Relaxed structures from a DFT study of an interstitial N2 molecule in amorphous In-Ga-Zn oxide (In:Ga:Zn = 1:2:1)

They can include metastable forms and reference structures, such as a clean host or a free molecule. Learned potentials proposed many of the starting structures, and made any amorphous part.

A periodic cell (Ga36In18N2O99Zn18), relaxed in r2SCAN:
173
Lattice="12.9293 0 0 0 12.9293 0 0 0 12.9293" pbc="T T T"
Zn 5.064 2.233 0.012
O 7.404 6.298 0.104
O 6.206 11.236 0.152
Zn 12.591 7.451 0.411
Ga 4.774 12.438 0.441
In 5.625 5.358 0.454
In 9.386 5.886 0.569
Ga 2.447 10.794 0.577
O 0.94 4.017 0.733
O 4.454 7.43 0.673
N 11.676 11.58 0.697
Ga 7.908 11.914 0.689
In 5.322 9.364 0.777
O 11.492 8.995 0.938
O 0.768 0.806 1.141
O 3.657 4.721 1.105
Ga 12.032 1.616 1.287
O 10.322 1.022 1.403
O 9.258 7.887 1.353
O 5.095 0.965 1.503
O 1.121 7.852 1.522
In 2.72 6.656 1.577
O 4.045 10.955 1.582
O 1.246 10.862 1.947
O 7.542 2.31 2.434
O 9.178 4.945 2.45
O 6.062 4.884 2.464
O 7.807 12.432 2.494
Ga 0.849 12.573 2.548
Ga 0.906 3.645 2.604
Zn 7.852 8.173 2.622
Ga 10.551 8.801 2.561
O 6.109 8.855 2.588
O 12.326 2.591 2.813
Zn 0.611 9.196 2.774
Zn 9.127 1.256 2.852
Ga 6.198 1.088 3.039
Ga 7.627 4.056 2.969
O 9.042 9.746 3.079
In 4.166 4.286 3.242
O 2.476 2.891 3.256
Zn 3.666 11.474 3.444
O 11.084 7.176 3.469
O 12.24 12.834 3.478
O 0.493 5.131 3.563
O 3.354 6.221 3.577
O 4.948 2.452 3.845
O 11.838 9.619 3.769
Ga 8.332 11.204 3.847
O 2.184 12.82 3.791
Ga 9.742 5.962 3.884
O 4.751 0.007 4.062
Ga 3.333 1.415 4.119
O 8.363 7.113 4.192
Ga 5.656 9.363 4.294
O 3.878 9.828 4.408
Ga 11.851 1.595 4.46
O 10.02 1.798 4.502
O 1.003 8.172 4.474
O 6.71 10.805 4.676
O 7.055 1.052 4.81
O 7.679 4.114 4.822
Ga 12.054 7.927 4.901
In 11.653 11.368 4.927
O 9.617 11.957 4.899
Zn 12.072 4.677 5.016
In 1.672 6.118 4.997
Zn 4.687 6.617 5.162
O 10.201 4.947 5.322
O 12.703 2.937 5.448
O 6.029 7.915 5.363
In 6.084 2.969 5.541
O 4.819 4.699 5.483
In 2.371 9.248 5.689
Zn 1.299 12.698 5.738
O 0.866 10.778 5.755
In 5.931 12.435 5.813
In 8.851 0.812 5.929
O 2.512 1.433 5.937
O 12.661 6.356 5.934
Ga 7.797 7.505 5.851
O 12.329 0.433 5.984
O 2.07 4.424 6.239
O 3.084 7.242 6.22
Ga 8.721 4.376 6.376
O 10.999 8.32 6.377
Ga 1.269 2.829 6.461
O 5.012 1.642 6.935
O 8.141 8.967 6.934
O 7.685 12.335 6.936
O 8.039 6.062 7
O 4.296 11.892 6.956
Zn 3.69 4.844 7.071
O 11.413 11.233 7.055
O 7.495 2.831 7.151
Ga 3.512 0.565 7.436
Ga 11.404 0.107 7.586
In 10.076 9.709 7.648
O 9.94 1.216 7.72
In 12.167 7.144 7.826
O 2.434 9.444 7.802
O 1.745 12.511 7.78
O 4.931 8.506 8.015
In 0.609 10.658 7.966
O 9.532 4.268 8.108
O 0.956 2.484 8.246
Ga 3.226 7.57 8.184
Ga 6.737 8.77 8.199
Zn 4.347 10.392 8.168
Ga 6.191 2.148 8.312
O 1.214 6.862 8.489
O 3.992 5.859 8.58
Ga 8.777 6.043 8.747
O 12.056 9.175 8.658
Ga 7.658 11.868 8.697
O 6.418 10.479 8.816
Ga 9.741 2.649 8.944
O 9.396 11.122 9.008
O 6.547 0.542 9.081
Ga 1.196 0.817 9.079
O 10.542 6.663 9.15
O 12.371 12.885 9.12
O 3.185 1.088 9.28
O 7.767 7.71 9.295
O 5.23 3.272 9.407
Zn 0.162 3.542 9.686
Zn 5.431 5.179 9.658
O 11.351 2.553 9.814
O 7.591 5.279 10.076
O 4.03 10.89 10.118
Zn 3.458 2.891 10.166
O 3.042 7.98 10.2
O 0.971 10.409 10.192
O 8.425 2.4 10.371
In 1.373 6.263 10.429
Ga 12.361 9.403 10.474
O 1.995 4.143 10.604
O 12.433 5.122 10.636
Ga 2.639 9.765 10.602
Zn 3.785 12.727 10.608
Ga 11.864 1.002 10.712
O 7.689 11.749 10.705
Zn 6.084 10.513 10.813
O 0.802 1.183 10.884
Ga 9.572 11.375 10.941
In 7.07 0.799 11.034
Ga 11.146 6.552 10.967
In 7.257 7.258 11.235
O 12.663 7.737 11.23
O 10.801 9.957 11.208
O 10.314 0.167 11.251
Ga 7.781 3.932 11.32
O 5.231 6.131 11.322
Ga 3.973 7.423 11.747
O 9.572 7.439 11.679
O 5.804 8.804 11.684
O 5.146 0.541 11.752
O 3.249 2.553 12.238
O 6.263 3.568 12.305
O 2.415 6.221 12.261
O 2.889 9.427 12.41
Zn 1.872 1.147 12.518
In 9.627 1.877 12.546
O 11.755 2.326 12.496
O 9.228 3.978 12.454
Zn 12.257 4.212 12.477
Ga 2.443 4.243 12.56
O 2.941 12.359 12.577
Ga 9.971 9.023 12.744
N 12.291 11.701 12.73
O 9.01 10.674 12.79
O 7.928 0.698 12.883
O 11.418 5.925 12.899

A periodic cell (Ga36In18N2O99Zn18), relaxed in HSE06:
173
Lattice="12.9293 0 0 0 12.9293 0 0 0 12.9293" pbc="T T T"
Zn 5.06 2.233 0.002
O 7.409 6.274 0.089
O 6.221 11.246 0.163
In 5.631 5.353 0.445
Zn 12.587 7.46 0.402
Ga 4.795 12.444 0.445
In 9.382 5.881 0.573
Ga 2.465 10.807 0.579
O 0.942 4.033 0.749
O 4.441 7.453 0.66
N 11.664 11.578 0.693
Ga 7.929 11.916 0.677
In 5.341 9.368 0.772
O 11.478 8.987 0.945
O 0.76 0.79 1.137
O 3.66 4.745 1.094
Ga 12.043 1.628 1.277
O 9.251 7.876 1.349
O 10.335 1.053 1.391
O 5.107 0.969 1.504
O 1.113 7.817 1.538
In 2.733 6.666 1.573
O 4.063 10.954 1.576
O 1.271 10.862 1.956
O 6.05 4.87 2.45
O 7.529 2.309 2.455
O 9.158 4.955 2.453
O 7.869 12.41 2.479
Ga 0.847 12.568 2.549
Ga 0.905 3.654 2.619
Zn 7.853 8.157 2.635
Ga 10.547 8.782 2.564
O 6.111 8.856 2.579
Zn 9.116 1.234 2.827
O 12.352 2.568 2.818
Zn 0.611 9.186 2.769
Ga 7.616 4.056 2.976
Ga 6.167 1.129 3.06
O 9.046 9.716 3.097
In 4.164 4.296 3.239
O 2.483 2.906 3.254
Zn 3.667 11.484 3.438
O 11.071 7.172 3.487
O 12.246 12.811 3.487
O 0.478 5.119 3.593
O 3.335 6.214 3.568
O 11.839 9.608 3.771
Ga 8.34 11.186 3.835
O 2.182 12.831 3.787
O 4.933 2.467 3.863
Ga 9.733 5.954 3.892
O 4.741 0.025 4.067
Ga 3.317 1.426 4.129
O 8.358 7.103 4.207
Ga 5.654 9.367 4.282
O 3.88 9.842 4.418
Ga 11.848 1.582 4.455
O 10.018 1.751 4.488
O 0.999 8.168 4.485
O 6.705 10.813 4.654
O 7.043 1.055 4.823
O 7.661 4.112 4.825
Ga 12.051 7.924 4.906
In 11.653 11.355 4.923
O 9.616 11.917 4.912
In 1.658 6.118 4.999
Zn 12.061 4.671 5.055
Zn 4.678 6.624 5.158
O 10.181 4.926 5.318
O 6.029 7.918 5.343
O 12.688 2.922 5.46
O 4.808 4.707 5.477
In 6.071 2.981 5.556
In 2.372 9.24 5.681
Zn 1.294 12.69 5.739
O 0.872 10.766 5.764
In 5.931 12.43 5.799
In 8.855 0.773 5.906
O 2.504 1.437 5.939
Ga 7.787 7.507 5.858
O 12.329 0.425 5.974
O 12.653 6.362 5.95
O 2.048 4.428 6.242
O 3.074 7.239 6.216
Ga 8.697 4.381 6.383
O 11.009 8.328 6.386
Ga 1.259 2.829 6.463
O 8.145 8.959 6.944
O 7.67 12.34 6.932
O 4.991 1.674 6.951
O 8.04 6.069 7.005
O 11.414 11.236 7.043
O 4.319 11.913 6.967
Zn 3.672 4.858 7.06
O 7.452 2.882 7.167
Ga 3.513 0.573 7.435
Ga 11.403 0.109 7.568
In 10.082 9.722 7.632
O 9.932 1.214 7.694
In 12.162 7.155 7.833
O 2.445 9.438 7.783
O 1.747 12.506 7.776
O 4.945 8.519 7.998
In 0.626 10.646 7.955
O 9.519 4.262 8.106
O 0.963 2.486 8.249
Ga 3.245 7.585 8.183
Ga 6.747 8.775 8.21
Zn 4.357 10.402 8.173
Ga 6.173 2.164 8.323
O 1.196 6.873 8.508
O 3.998 5.875 8.565
O 12.06 9.186 8.646
Ga 7.66 11.874 8.692
Ga 8.775 6.038 8.752
O 6.431 10.481 8.829
Ga 9.733 2.643 8.932
O 9.392 11.112 8.997
O 6.577 0.566 9.082
Ga 1.196 0.814 9.069
O 10.544 6.651 9.15
O 12.369 12.901 9.096
O 3.18 1.077 9.281
O 7.748 7.692 9.302
O 5.213 3.278 9.424
Zn 0.148 3.543 9.683
Zn 5.423 5.185 9.66
O 11.344 2.545 9.8
O 7.601 5.275 10.087
O 4.031 10.89 10.12
Zn 3.442 2.883 10.173
O 3.057 7.991 10.2
O 0.976 10.396 10.168
O 8.437 2.402 10.378
In 1.361 6.254 10.426
Ga 12.363 9.403 10.46
O 1.985 4.146 10.617
O 12.431 5.128 10.64
Ga 2.642 9.769 10.604
Zn 3.805 12.726 10.612
Ga 11.867 0.996 10.686
O 7.708 11.762 10.696
Zn 6.117 10.511 10.821
O 0.799 1.157 10.876
Ga 9.585 11.373 10.931
In 7.09 0.799 11.033
Ga 11.141 6.559 10.967
In 7.262 7.256 11.241
O 12.655 7.741 11.224
O 10.812 9.961 11.204
O 10.338 0.16 11.252
Ga 7.787 3.932 11.33
O 5.234 6.142 11.326
Ga 3.953 7.403 11.746
O 9.57 7.45 11.675
O 5.858 8.816 11.708
O 5.17 0.543 11.752
O 3.238 2.557 12.246
O 2.409 6.224 12.246
O 6.264 3.573 12.308
O 2.862 9.44 12.408
Zn 1.867 1.137 12.515
In 9.649 1.88 12.534
O 11.766 2.342 12.493
O 9.226 3.968 12.468
Zn 12.259 4.228 12.487
Ga 2.437 4.247 12.567
O 2.965 12.368 12.587
Ga 9.97 9.021 12.739
O 9.012 10.666 12.771
N 12.32 11.656 12.758
O 7.96 0.695 12.867
O 11.4 5.933 12.892
